Relaxed crystal structures

CdAl4As4Se (Cm), relaxed in r2SCAN+rVV10:
{"group": "Cm", "cell": {"a": 13.453, "b": 4.029, "c": 9.967, "beta": 119}, "sites": [["Cd", "2a", 0, 0, 0], ["Al", "2a", 0.1843, 0, 0.7846], ["Al", "2a", 0.3843, 0, 0.573], ["Al", "2a", 0.5898, 0, 0.3945], ["Al", "2a", 0.7946, 0, 0.1883], ["Se", "2a", 0.375, 0, 0.8114], ["As", "2a", 0.5865, 0, 0.6408], ["As", "2a", 0.7851, 0, 0.4307], ["As", "2a", -0.0064, 0, 0.255], ["As", "2a", 0.205, 0, 0.0394]]}
